Relaxed point defects in GeSn2N4 (Fd-3m)

Each is one defect in a periodic cell, named by the atoms that it adds and removes. Nearby atoms may have rearranged, and its site needn't be the most stable one. Unless it was free, the lattice is the bulk crystal's, which may come from another functional.

One interstitial N atom (Ge12N49Sn24, charge -2, atomic moments summing to 0.8 μB), loosely relaxed in r2SCAN+rVV10:
85
Lattice="-8.7443 -4.3722 4.3722 -4.3722 4.3722 8.7443 -4.3722 8.7443 -4.3722" pbc="T T T"
N -6.536 6.563 -2.171
Sn -4.366 6.567 -2.2
N -6.402 8.693 -0.058
N -4.338 2.179 -0.002
Sn -2.178 2.151 -0.033
N -10.917 4.33 -0.04
Sn -8.745 4.34 0.004
N -6.569 4.366 0.02
N -8.691 6.426 0.049
Sn -6.55 6.544 0.002
N -4.379 6.576 -0.044
Ge -7.646 9.786 1.005
Ge -7.658 1.084 1.092
Ge -12.028 5.454 1.066
N -4.312 0.062 2.066
N -2.175 2.179 2.145
N -8.794 0.003 2.186
Sn -2.174 -0.001 2.174
N -10.951 2.16 2.153
N -6.519 2.187 2.188
Sn -4.327 2.242 2.17
Sn -6.57 4.345 2.196
N -13.118 4.35 2.178
N -8.729 4.365 2.172
N -4.395 4.414 2.165
N -10.913 6.545 2.193
Sn -8.729 6.536 2.217
N -6.558 6.525 2.174
N -8.761 8.635 2.413
Ge -9.83 3.271 3.286
Ge -5.468 7.666 3.278
Ge -5.376 -0.992 3.389
N -10.973 -0.029 4.329
N -4.333 2.472 4.264
Sn -13.075 4.365 4.344
Sn -4.406 4.493 4.349
N -8.797 -2.187 4.359
Sn -8.894 0.046 4.419
N -6.901 -0.035 4.364
Sn -6.462 2.09 4.358
N -8.729 2.199 4.398
N -6.56 4.348 4.356
N -10.946 4.395 4.392
N -13.098 6.541 4.386
N -8.779 6.533 4.396
Sn -10.946 6.566 4.36
N -10.951 8.722 4.356
Sn -8.794 8.714 4.442
N -6.587 8.756 4.389
N -8.728 10.907 4.392
N -4.696 0.268 4.587
Ge -12.038 1.121 5.452
Ge -7.649 5.445 5.464
Ge -12.035 9.827 5.465
Sn -6.528 -0.029 6.497
N -6.538 2.153 6.519
N -13.091 4.387 6.532
N -4.343 4.428 6.538
Sn -13.128 6.547 6.541
N -10.956 6.534 6.535
N -15.296 6.561 6.545
Sn -6.555 8.731 6.527
N -8.743 0.034 6.575
N -10.896 2.214 6.573
Sn -8.701 2.196 6.557
N -8.762 4.349 6.592
Sn -10.929 4.37 6.556
N -6.517 6.573 6.564
N -13.141 8.707 6.575
N -8.725 8.765 6.554
Ge -5.438 3.286 7.63
Ge -9.841 -1.066 7.66
Ge -9.838 7.644 7.657
N -8.743 2.215 8.715
N -10.91 4.363 8.714
Sn -8.736 4.386 8.731
N -6.563 4.369 8.74
Sn -15.326 6.536 8.712
N -13.151 6.562 8.709
N -10.938 0.059 8.76
N -13.074 2.226 8.78
Sn -10.892 2.202 8.761
Sn -10.933 0.005 10.911
N -10.902 2.189 10.927
Sn -13.051 2.233 10.973

One interstitial Ge atom (Ge13N48Sn24, charge +4), loosely relaxed in r2SCAN+rVV10:
85
Lattice="-8.7443 -4.3722 4.3722 -4.3722 4.3722 8.7443 -4.3722 8.7443 -4.3722" pbc="T T T"
N -6.502 6.571 -2.174
Sn -4.332 6.556 -2.192
N -6.467 8.736 -0.068
N -4.357 2.159 0.01
Sn -2.201 2.186 -0.013
N -10.877 4.356 -0.001
Sn -8.705 4.379 0.001
N -6.546 4.412 0
N -8.706 6.552 0.048
Sn -6.502 6.569 -0.014
N -4.343 6.589 -0.038
Ge -12.035 5.421 1.049
Ge -7.486 9.9 1.028
Ge -7.653 1.089 1.086
Sn -10.375 9.013 1.916
N -4.352 -0.02 2.148
N -2.332 2.099 2.113
Sn -6.486 4.392 2.138
N -6.487 6.537 2.136
Sn -10.875 0.011 2.208
N -8.723 -0.012 2.237
Sn -2.189 -0.031 2.157
Sn -4.438 2.129 2.172
N -10.916 2.163 2.154
N -6.56 2.23 2.181
N -4.347 4.318 2.223
N -13.115 4.36 2.195
N -8.705 4.411 2.185
Sn -8.596 6.544 2.179
N -8.45 8.707 2.232
N -10.937 6.663 2.291
Ge -5.432 -1.127 3.239
Ge -9.798 3.23 3.255
Ge -12.193 7.672 3.284
Ge -5.426 7.667 3.281
N -6.556 0.032 4.346
Sn -6.625 2.249 4.288
N -6.526 4.349 4.33
Sn -13.07 4.383 4.334
N -13.303 6.629 4.296
N -8.463 6.605 4.338
N -10.938 8.662 4.279
N -8.753 -2.165 4.381
N -10.885 -0.031 4.365
Sn -8.725 -0.035 4.397
N -8.723 2.12 4.427
N -4.386 2.182 4.37
N -10.91 4.332 4.408
Sn -4.421 4.386 4.41
Sn -8.602 8.76 4.393
N -6.489 8.791 4.416
N -8.701 10.89 4.38
Sn -10.389 6.287 4.618
Ge -12.015 1.079 5.461
Ge -7.507 5.412 5.542
Ge -12.036 9.893 5.511
N -6.564 2.211 6.518
N -13.087 4.435 6.491
Sn -13.066 6.597 6.54
N -8.702 8.753 6.516
N -8.947 -0.065 6.626
N -10.888 2.165 6.604
Sn -8.732 2.173 6.577
Sn -10.989 4.279 6.633
N -8.757 4.351 6.554
N -4.352 4.405 6.57
N -10.914 6.514 6.568
N -15.205 6.614 6.572
N -6.487 6.583 6.605
N -13.117 8.741 6.569
Sn -15.311 8.752 6.597
Ge -10.32 -1.086 7.633
Ge -5.429 3.319 7.687
Ge -9.793 7.672 7.68
N -8.759 2.19 8.714
N -10.904 4.338 8.747
Sn -8.739 4.373 8.725
Sn -15.234 6.562 8.743
N -13.086 6.598 8.704
N -11.067 0.058 8.833
N -13.095 2.182 8.769
Sn -10.938 2.185 8.775
N -6.575 4.392 8.761
N -10.937 2.148 10.923
Sn -13.089 2.206 10.941

One interstitial Ge atom (Ge13N48Sn24, charge +2), loosely relaxed in r2SCAN+rVV10:
85
Lattice="-8.7443 -4.3722 4.3722 -4.3722 4.3722 8.7443 -4.3722 8.7443 -4.3722" pbc="T T T"
N -6.498 6.585 -2.173
Sn -4.345 6.551 -2.214
Sn -6.464 8.758 -2.247
N -6.48 8.697 -0.053
N -4.332 2.158 0.004
Sn -2.177 2.199 0.002
Sn -8.672 4.269 0.015
N -6.506 4.334 0.014
N -10.873 4.361 -0.024
N -8.571 6.338 -0.027
Sn -6.463 6.498 -0.006
N -4.346 6.571 -0.035
Ge -7.62 1.065 1.124
Ge -11.989 5.494 1.065
Ge -7.371 9.872 1.133
N -4.206 -0.029 1.97
N -8.758 8.737 1.971
N -10.947 2.161 2.149
N -8.758 -0.02 2.229
Sn -4.383 2.157 2.152
N -2.227 2.157 2.171
N -4.387 4.321 2.236
N -13.074 4.355 2.179
N -8.715 4.374 2.177
Sn -6.531 4.37 2.162
Sn -8.739 6.525 2.154
N -6.565 6.532 2.152
N -10.889 6.662 2.18
N -6.527 2.183 2.3
Ge -5.068 -1.43 2.94
Ge -9.899 3.315 3.263
Ge -5.453 7.653 3.27
N -10.965 -0.019 4.341
N -6.535 4.451 4.344
N -8.763 6.61 4.306
N -6.595 8.769 4.346
N -8.699 10.886 4.342
N -8.745 -2.127 4.35
Sn -8.862 0.046 4.397
N -4.398 1.981 4.369
N -8.891 2.225 4.412
Sn -13.086 4.369 4.353
N -10.963 4.417 4.393
Sn -4.384 4.403 4.377
N -13.095 6.54 4.382
Sn -10.912 6.534 4.36
N -10.887 8.713 4.423
Sn -8.739 8.748 4.36
Ge -5.123 0.162 4.526
Sn -6.82 2.422 4.461
N -6.896 0.367 4.735
Ge -12.033 1.086 5.474
Ge -7.663 5.536 5.471
Ge -12.004 9.843 5.487
N -13.108 4.402 6.524
N -8.783 4.381 6.529
N -4.328 4.384 6.511
N -10.918 6.539 6.518
Sn -6.556 8.739 6.533
N -8.708 8.758 6.506
N -8.899 0.035 6.591
N -10.97 2.227 6.602
Sn -8.85 2.208 6.577
N -6.629 2.251 6.619
Sn -10.958 4.389 6.582
N -15.185 6.615 6.62
Sn -13.055 6.574 6.55
N -6.53 6.595 6.578
Sn -15.284 8.746 6.567
N -13.115 8.73 6.57
Sn -6.829 0.076 6.778
Ge -5.445 3.306 7.648
Ge -9.79 7.635 7.634
Ge -9.908 -1.116 7.688
Sn -8.669 4.378 8.645
Sn -10.946 2.187 8.743
N -8.773 2.188 8.738
N -10.877 4.349 8.741
N -6.51 4.423 8.731
N -13.105 6.528 8.729
N -11.005 -0.016 8.793
N -13.099 2.179 8.783
Sn -15.274 6.567 8.762
N -10.911 2.136 10.884
Sn -13.104 2.199 10.95

One interstitial Ge atom (Ge13N48Sn24, charge +3, atomic moments summing to 0.8 μB), loosely relaxed in r2SCAN+rVV10:
85
Lattice="-8.7443 -4.3722 4.3722 -4.3722 4.3722 8.7443 -4.3722 8.7443 -4.3722" pbc="T T T"
N -6.491 6.602 -2.157
Sn -4.335 6.583 -2.183
Sn -6.487 8.783 -2.2
N -8.73 6.657 -0.074
N -4.354 2.189 0.032
Sn -2.177 2.207 0.01
Sn -8.734 4.342 0.043
N -10.884 4.376 -0.042
N -6.582 4.414 0.024
Sn -6.495 6.56 0.02
N -4.362 6.595 -0.015
N -6.481 8.74 -0.022
Ge -7.628 1.08 1.135
Ge -11.994 5.506 1.073
Ge -7.47 9.894 1.152
N -8.763 8.731 2.012
Sn -10.929 0.013 2.197
N -8.762 -0.016 2.224
N -10.937 2.179 2.178
Sn -4.369 2.247 2.165
N -2.223 2.169 2.169
N -13.087 4.384 2.198
N -8.725 4.405 2.177
Sn -6.562 4.382 2.179
N -4.407 4.374 2.218
Sn -8.738 6.54 2.231
N -6.595 6.55 2.158
N -10.886 6.627 2.204
N -4.358 -0.054 2.274
N -6.519 2.213 2.26
Ge -4.89 -1.97 2.359
Ge -9.86 3.3 3.297
Ge -5.477 7.676 3.271
Ge -4.891 -0.132 4.22
N -8.755 -2.14 4.353
N -10.919 -0.013 4.361
Sn -8.772 0.023 4.388
N -4.406 2.014 4.358
N -8.79 2.195 4.416
Sn -6.675 2.296 4.435
Sn -13.08 4.391 4.372
N -10.942 4.415 4.412
N -6.562 4.389 4.353
Sn -4.425 4.398 4.373
Sn -10.914 6.546 4.369
N -13.086 6.581 4.425
N -8.757 6.597 4.364
N -10.836 8.699 4.355
Sn -8.708 8.746 4.385
N -6.583 8.788 4.378
N -8.712 10.906 4.375
N -6.676 0.18 4.542
Ge -11.862 9.795 5.439
Ge -12.025 1.095 5.455
Ge -7.655 5.499 5.49
N -13.099 4.417 6.545
N -4.408 4.365 6.527
N -10.946 6.578 6.539
N -8.72 8.784 6.541
Sn -6.658 0.046 6.648
N -8.785 0.057 6.592
N -10.934 2.231 6.575
Sn -8.802 2.215 6.57
N -6.642 2.204 6.618
Sn -10.944 4.403 6.581
N -8.784 4.375 6.584
N -15.208 6.604 6.636
Sn -13.077 6.582 6.588
N -6.548 6.596 6.597
N -13.132 8.898 6.597
Ge -9.863 -1.092 7.673
Ge -5.489 3.288 7.682
Ge -9.827 7.68 7.651
Sn -11.044 2.157 8.667
N -10.894 4.335 8.749
Sn -8.744 4.428 8.708
N -13.112 6.579 8.746
N -11.011 -0.028 8.757
N -13.162 2.175 8.761
N -6.595 4.42 8.788
Sn -15.277 6.578 8.79
N -8.778 2.227 8.936
N -11.04 2.05 10.784
Sn -11.022 -0.058 10.913
Sn -13.143 2.194 10.937

One interstitial Sn atom (Ge12N48Sn25, charge +4), loosely relaxed in r2SCAN+rVV10:
85
Lattice="-8.7443 -4.3722 4.3722 -4.3722 4.3722 8.7443 -4.3722 8.7443 -4.3722" pbc="T T T"
Sn -2.191 4.375 -2.184
Sn -4.349 6.575 -2.186
N -6.515 6.626 -2.137
N -8.79 6.625 -0.052
N -4.349 2.143 -0.005
Sn -2.188 2.177 -0.027
N -10.885 4.414 -0.013
Sn -8.729 4.373 0.017
N -6.573 4.386 0.024
Sn -6.477 6.502 0.001
N -4.373 6.611 -0.026
N -6.603 8.793 0.049
Ge -7.636 1.071 1.108
Ge -12.006 5.504 1.085
Ge -7.332 10.058 1.393
Sn -2.097 0.001 2.09
N -2.24 2.121 2.14
Sn -4.374 2.26 2.095
N -6.613 6.545 2.13
N -8.688 8.794 2.144
N -4.419 -0.053 2.224
N -8.756 -0.046 2.213
N -10.945 2.171 2.215
N -6.503 2.207 2.239
N -13.1 4.377 2.214
N -8.719 4.385 2.172
Sn -6.559 4.378 2.182
N -4.4 4.372 2.197
N -10.878 6.627 2.228
Sn -8.74 6.5 2.272
Ge -5.728 -1.365 2.978
Ge -9.846 3.29 3.301
Ge -5.48 7.679 3.265
N -8.753 -2.163 4.32
N -10.932 -0.038 4.346
N -6.522 -0.047 4.324
N -6.548 4.371 4.343
Sn -8.784 -0.014 4.364
Sn -4.394 0.024 4.371
N -8.751 2.143 4.394
N -4.326 2.136 4.413
Sn -6.652 2.26 4.368
Sn -13.075 4.393 4.373
N -10.932 4.418 4.396
Sn -4.392 4.376 4.355
N -13.112 6.542 4.423
Sn -10.93 6.573 4.395
N -8.77 6.611 4.373
N -10.902 8.747 4.388
Sn -8.742 8.768 4.411
N -6.59 8.799 4.378
N -8.694 10.916 4.377
Ge -12.019 1.092 5.438
Ge -7.678 5.465 5.47
Ge -12.03 9.875 5.481
N -8.769 0.003 6.526
N -6.603 2.122 6.505
N -10.92 2.21 6.526
N -4.365 4.34 6.51
N -13.112 4.428 6.526
N -10.9 6.543 6.543
Sn -6.66 0.001 6.649
Sn -8.771 2.177 6.555
N -8.771 4.335 6.555
Sn -10.929 4.375 6.554
Sn -12.994 6.609 6.621
N -6.589 6.582 6.569
N -13.129 8.788 6.604
N -8.721 8.79 6.556
N -15.086 6.708 6.773
Ge -5.461 3.247 7.628
Ge -9.815 7.663 7.643
Ge -9.861 -1.126 7.655
Sn -10.994 2.144 8.622
N -13.147 2.163 8.715
N -8.797 2.21 8.736
N -10.902 4.324 8.734
Sn -8.751 4.36 8.699
N -6.591 4.375 8.723
N -10.979 -0.034 8.751
N -13.087 6.589 8.774
Sn -15.24 6.606 8.865
N -11.145 2.04 10.715
Sn -10.936 -0.002 10.925
Sn -13.236 2.147 10.869

One interstitial Sn atom (Ge12N48Sn25, charge +2), loosely relaxed in r2SCAN+rVV10:
85
Lattice="-8.7443 -4.3722 4.3722 -4.3722 4.3722 8.7443 -4.3722 8.7443 -4.3722" pbc="T T T"
Sn -4.334 6.585 -2.176
N -6.455 6.609 -2.132
N -4.341 2.204 0.001
Sn -2.167 2.21 0.004
N -10.891 4.397 -0.025
Sn -8.731 4.367 0.032
N -6.561 4.382 0.027
N -4.365 6.609 -0.009
N -6.597 8.75 -0.01
Sn -6.476 6.527 0.057
N -8.604 6.505 0.201
Ge -7.631 1.086 1.133
Ge -11.989 5.524 1.093
Ge -7.497 9.965 1.215
Sn -2.108 0.043 2.143
N -4.297 0.111 2.145
Sn -4.349 2.266 2.142
N -8.762 8.758 2.074
Sn -10.929 0.014 2.188
N -8.767 -0.015 2.225
N -10.945 2.178 2.188
N -2.196 2.182 2.161
N -13.094 4.387 2.207
N -8.725 4.364 2.203
Sn -6.561 4.358 2.185
N -4.4 4.379 2.221
N -6.552 6.536 2.203
N -10.882 6.64 2.228
N -6.512 2.201 2.263
Sn -8.703 6.499 2.302
Ge -9.857 3.29 3.306
Ge -5.485 7.671 3.281
Sn -4.805 -0.275 4.187
N -8.751 -2.143 4.348
N -10.928 -0.009 4.354
Sn -8.782 0.018 4.394
N -4.403 2.075 4.375
N -8.793 2.186 4.424
Sn -6.67 2.285 4.435
Sn -13.111 4.403 4.375
N -10.959 4.418 4.396
N -6.559 4.382 4.36
Sn -4.421 4.368 4.389
N -13.109 6.554 4.419
Sn -10.939 6.558 4.383
N -8.766 6.615 4.396
N -10.864 8.719 4.393
Sn -8.724 8.773 4.385
N -6.592 8.801 4.379
N -8.708 10.922 4.38
N -6.715 0.185 4.572
Ge -12.033 1.096 5.449
Ge -7.651 5.499 5.486
Ge -11.913 9.802 5.518
N -10.945 2.234 6.536
N -13.113 4.411 6.537
Sn -10.944 4.402 6.548
N -8.781 4.375 6.547
N -4.389 4.366 6.534
N -10.929 6.556 6.54
N -8.715 8.789 6.54
N -8.791 0.047 6.59
Sn -8.798 2.206 6.573
N -6.629 2.21 6.611
Sn -13.067 6.567 6.607
N -6.549 6.597 6.59
N -13.117 8.705 6.588
Sn -6.669 0.058 6.677
N -15.205 6.629 6.665
Ge -9.82 7.675 7.639
Ge -9.862 -1.094 7.67
Ge -5.482 3.288 7.67
Sn -11.094 2.159 8.608
N -10.899 4.34 8.722
Sn -8.74 4.457 8.655
N -11.009 -0.024 8.752
N -13.185 2.168 8.75
N -8.798 2.228 8.792
N -6.589 4.421 8.758
Sn -15.272 6.603 8.805
N -13.111 6.579 8.767
N -11.097 2.067 10.723
Sn -10.984 -0.028 10.921
Sn -13.157 2.191 10.922
Ge -9.286 2.449 10.873

One interstitial Sn atom (Ge12N48Sn25, charge +3, atomic moments summing to 0.8 μB), loosely relaxed in r2SCAN+rVV10:
85
Lattice="-8.7443 -4.3722 4.3722 -4.3722 4.3722 8.7443 -4.3722 8.7443 -4.3722" pbc="T T T"
Sn -4.332 6.582 -2.181
Sn -6.475 8.78 -2.228
N -6.473 6.601 -2.145
N -4.346 2.196 0.014
Sn -2.171 2.211 0.005
N -10.883 4.39 -0.03
Sn -8.726 4.355 0.031
N -6.565 4.387 0.029
Sn -6.478 6.528 0.037
N -4.365 6.605 -0.015
N -6.586 8.746 -0.016
N -8.64 6.536 0.059
Ge -7.627 1.081 1.134
Ge -11.987 5.519 1.085
Ge -7.463 9.959 1.217
Sn -4.361 2.264 2.144
N -8.753 8.756 2.064
Ge -4.886 -1.925 2.153
Sn -10.93 0.011 2.189
N -8.765 -0.014 2.226
N -4.319 0.001 2.168
N -10.942 2.176 2.185
N -2.22 2.169 2.166
N -13.091 4.384 2.205
N -8.723 4.377 2.187
Sn -6.56 4.364 2.186
N -4.402 4.379 2.224
N -6.572 6.54 2.18
N -10.878 6.639 2.212
N -6.507 2.196 2.269
Sn -8.717 6.509 2.263
Ge -9.864 3.296 3.298
Ge -5.485 7.672 3.277
Sn -4.822 -0.204 4.22
N -8.753 -2.138 4.355
N -10.934 -0.011 4.356
Sn -8.794 0.027 4.395
N -4.398 2.052 4.374
N -8.805 2.196 4.42
Sn -6.691 2.3 4.444
Sn -13.109 4.398 4.375
N -10.96 4.413 4.399
N -6.559 4.386 4.359
Sn -4.426 4.376 4.388
Sn -10.922 6.54 4.371
N -13.103 6.56 4.418
N -8.759 6.605 4.376
N -10.842 8.695 4.376
Sn -8.71 8.758 4.377
N -6.587 8.797 4.377
N -8.708 10.915 4.378
N -6.738 0.204 4.584
Ge -12.034 1.096 5.452
Ge -7.653 5.503 5.484
Ge -11.862 9.771 5.487
N -13.116 4.417 6.537
N -4.39 4.373 6.534
N -10.932 6.565 6.535
N -8.72 8.786 6.536
N -8.807 0.054 6.604
N -10.945 2.236 6.553
Sn -8.811 2.209 6.567
N -6.647 2.213 6.63
Sn -10.953 4.403 6.558
N -8.789 4.371 6.554
Sn -13.061 6.584 6.597
N -6.55 6.596 6.593
N -13.113 8.78 6.584
Sn -6.686 0.056 6.677
N -15.189 6.637 6.666
Ge -9.822 7.676 7.642
Ge -9.876 -1.096 7.68
Ge -5.483 3.292 7.677
Sn -11.086 2.158 8.627
N -10.888 4.332 8.73
Sn -8.735 4.454 8.657
N -11.018 -0.023 8.763
N -13.179 2.169 8.762
N -6.591 4.424 8.766
Sn -15.266 6.594 8.806
N -13.104 6.576 8.757
N -8.777 2.218 8.9
N -11.053 2.077 10.755
Sn -10.992 -0.027 10.927
Sn -13.15 2.2 10.936

N in place of one Ge atom (Ge11N49Sn24, charge +1), loosely relaxed in r2SCAN+rVV10:
84
Lattice="-8.7443 -4.3722 4.3722 -4.3722 4.3722 8.7443 -4.3722 8.7443 -4.3722" pbc="T T T"
Sn -4.394 6.417 -2.173
N -6.499 6.617 -2.149
N -10.78 4.217 -0.151
N -6.499 8.7 -0.067
N -4.421 2.153 0.02
Sn -2.333 2.209 -0.018
Sn -8.769 4.36 0.002
N -6.591 4.389 0.019
N -8.724 6.547 0.005
Sn -6.589 6.538 0.011
N -4.403 6.59 -0.043
Ge -7.622 1.074 1.085
N -12.853 5.525 1.063
Ge -7.619 9.853 1.095
N -12.963 4.689 1.874
N -2.21 2.132 2.136
N -4.424 0.004 2.176
Sn -2.339 -0.032 2.213
N -10.997 2.173 2.182
N -6.546 2.196 2.226
Sn -4.417 2.18 2.189
N -8.72 4.385 2.178
Sn -6.585 4.368 2.197
N -4.392 4.351 2.191
N -6.584 6.535 2.158
Sn -8.766 6.56 2.189
Sn -10.907 8.726 2.197
N -8.703 8.773 2.172
N -8.779 -0.064 2.251
N -10.779 6.707 2.336
Ge -5.524 -1.131 3.318
Ge -9.869 3.319 3.257
Ge -5.48 7.646 3.275
N -10.903 -0.041 4.342
N -4.381 2.194 4.335
Sn -8.725 8.727 4.328
N -6.637 0.009 4.393
Sn -8.773 0.122 4.373
N -8.734 2.215 4.396
Sn -6.547 2.189 4.392
N -6.513 4.342 4.361
Sn -4.354 4.345 4.368
N -11.002 4.385 4.38
N -13.107 6.495 4.37
Sn -10.914 6.571 4.355
N -8.701 6.559 4.404
N -10.883 8.767 4.381
N -6.567 8.765 4.399
N -8.729 10.924 4.435
Sn -13.137 4.356 4.498
N -8.629 -2.393 4.597
Ge -11.994 9.821 5.446
Ge -12.015 1.094 5.49
Ge -7.639 5.444 5.465
N -8.743 0.004 6.515
N -6.571 2.159 6.546
N -15.254 6.543 6.531
N -10.954 6.519 6.52
N -13.079 8.747 6.531
N -8.721 8.707 6.545
Sn -6.554 8.746 6.531
N -10.901 2.203 6.578
Sn -8.723 2.187 6.577
N -8.753 4.346 6.59
N -13.092 4.381 6.577
Sn -10.919 4.373 6.558
N -4.363 4.404 6.552
Sn -13.101 6.585 6.571
N -6.5 6.579 6.625
Sn -15.278 8.725 6.574
Ge -9.83 -1.112 7.65
Ge -9.886 7.642 7.639
Ge -5.456 3.278 7.668
N -13.1 2.152 8.733
Sn -10.917 2.156 8.739
N -8.755 2.205 8.734
N -10.906 4.313 8.722
Sn -15.286 6.571 8.731
N -10.945 0.005 8.764
Sn -8.775 4.351 8.751
N -6.575 4.417 8.8
N -13.083 6.513 8.75
Sn -13.131 2.174 10.831
N -11.005 2.162 10.92

N in place of one Ge atom (Ge11N49Sn24, charge +3, atomic moments summing to 1.4 μB), loosely relaxed in r2SCAN+rVV10:
84
Lattice="-8.7443 -4.3722 4.3722 -4.3722 4.3722 8.7443 -4.3722 8.7443 -4.3722" pbc="T T T"
Sn -4.395 6.423 -2.171
N -6.508 6.61 -2.144
N -10.743 4.175 -0.19
N -6.508 8.708 -0.052
N -4.416 2.149 0.028
Sn -2.331 2.204 -0.016
Sn -8.708 4.356 -0.001
N -6.569 4.393 0.021
N -8.729 6.535 0.033
Sn -6.576 6.549 0.016
N -4.403 6.599 -0.046
Ge -7.626 1.075 1.095
N -12.849 5.508 1.053
Ge -7.646 9.843 1.081
N -12.932 4.663 1.875
N -2.206 2.125 2.134
N -8.782 -0.057 2.241
N -4.431 -0.001 2.184
Sn -2.346 -0.035 2.217
N -10.995 2.175 2.166
N -6.552 2.196 2.225
Sn -4.419 2.175 2.194
N -4.391 4.346 2.194
N -8.719 4.387 2.161
Sn -6.569 4.363 2.2
Sn -8.718 6.546 2.215
N -6.568 6.533 2.163
N -8.733 8.75 2.2
N -10.77 6.714 2.307
Ge -9.861 3.314 3.249
Ge -5.528 -1.129 3.326
Ge -5.467 7.644 3.277
N -10.904 -0.041 4.345
N -4.388 2.195 4.344
N -13.091 6.506 4.349
N -6.64 0.008 4.411
Sn -8.779 0.132 4.363
N -8.738 2.223 4.394
Sn -6.554 2.196 4.392
N -6.519 4.347 4.362
N -10.998 4.406 4.356
Sn -4.364 4.352 4.362
Sn -10.903 6.579 4.387
N -8.719 6.561 4.401
Sn -8.741 8.725 4.36
N -6.573 8.744 4.398
N -10.904 8.755 4.387
N -8.715 10.922 4.432
Sn -13.135 4.362 4.492
N -8.604 -2.399 4.587
Ge -12.017 1.092 5.49
Ge -7.637 5.44 5.475
Ge -12.012 9.838 5.452
N -8.749 0.012 6.507
N -15.252 6.545 6.532
N -10.951 6.529 6.528
N -8.722 8.708 6.55
Sn -6.56 8.736 6.546
Sn -6.567 0.022 6.587
N -10.91 2.215 6.569
Sn -8.737 2.203 6.575
N -6.578 2.175 6.553
N -13.091 4.393 6.573
Sn -10.915 4.377 6.555
N -8.758 4.354 6.593
N -4.346 4.405 6.557
Sn -13.094 6.576 6.569
N -6.503 6.576 6.624
N -13.102 8.729 6.554
Ge -9.839 -1.106 7.625
Ge -5.457 3.286 7.671
Ge -9.867 7.639 7.654
N -10.946 0.009 8.741
N -13.098 2.152 8.731
Sn -10.93 2.175 8.732
N -8.768 2.203 8.737
N -10.919 4.33 8.721
Sn -15.281 6.509 8.729
N -13.102 6.537 8.733
Sn -8.781 4.352 8.754
N -6.573 4.414 8.806
Sn -13.135 2.179 10.827
Sn -10.907 -0.02 10.882
N -11.005 2.15 10.927

N in place of one Ge atom (Ge11N49Sn24, charge -1), loosely relaxed in r2SCAN+rVV10:
84
Lattice="-8.7443 -4.3722 4.3722 -4.3722 4.3722 8.7443 -4.3722 8.7443 -4.3722" pbc="T T T"
N -6.589 6.517 -2.193
Sn -4.378 6.57 -2.172
Sn -6.552 8.724 -2.177
N -10.747 4.204 -0.178
N -4.347 2.163 0.038
Sn -2.181 2.211 -0.007
Sn -8.735 4.348 -0.038
N -6.578 4.387 0.029
Sn -6.553 6.549 -0.037
N -4.409 6.54 0.032
N -6.597 8.706 0.016
N -8.742 6.536 0.068
Ge -7.64 1.079 1.06
Ge -7.665 9.817 1.075
N -11.746 5.747 1.368
N -11.1 6.441 2.019
Sn -10.921 0.011 2.196
N -8.747 0.024 2.157
N -4.354 0.012 2.166
N -10.947 2.17 2.17
N -6.534 2.194 2.197
Sn -4.361 2.177 2.209
N -2.211 2.169 2.181
Sn -6.543 4.348 2.175
N -4.401 4.334 2.236
N -8.734 4.434 2.164
N -6.526 6.531 2.174
Sn -8.6 6.582 2.208
N -8.807 8.693 2.232
N -13.284 4.211 2.363
Ge -5.473 -1.104 3.289
Ge -9.857 3.304 3.257
Ge -5.44 7.655 3.299
N -8.913 -2.006 4.203
Sn -8.768 0.011 4.347
Sn -6.575 2.198 4.346
N -6.555 4.356 4.337
N -8.8 6.597 4.316
N -10.883 8.695 4.309
N -10.958 0.025 4.369
N -6.573 0.01 4.435
N -8.733 2.177 4.382
N -4.422 2.194 4.365
Sn -13.148 4.35 4.378
N -10.948 4.436 4.381
Sn -4.382 4.362 4.385
N -13.048 6.538 4.373
Sn -8.727 8.778 4.389
N -6.578 8.767 4.385
N -8.73 10.915 4.386
Sn -10.908 6.587 4.525
Ge -12.054 1.081 5.478
Ge -7.659 5.455 5.459
Ge -12.04 9.817 5.45
N -8.679 0.011 6.543
Sn -8.767 2.198 6.54
N -6.58 2.236 6.534
N -13.089 4.384 6.537
N -4.352 4.404 6.525
N -15.309 6.515 6.526
N -6.595 6.581 6.521
N -13.098 8.705 6.515
N -8.732 8.767 6.538
Sn -6.534 0.156 6.581
N -10.916 2.197 6.584
Sn -10.943 4.351 6.571
N -8.781 4.356 6.561
Sn -13.153 6.545 6.56
N -10.941 6.533 6.594
Sn -15.293 8.724 6.559
Ge -9.827 -1.104 7.64
Ge -5.437 3.338 7.679
Ge -9.816 7.657 7.679
N -8.751 2.194 8.694
N -10.88 4.332 8.713
Sn -8.731 4.362 8.735
N -13.084 6.537 8.705
Sn -15.289 6.568 8.739
N -10.95 0.01 8.761
N -13.08 2.162 8.769
Sn -10.908 2.175 8.758
N -6.591 4.405 8.764
Sn -13.121 2.209 10.936
N -10.933 2.17 10.906
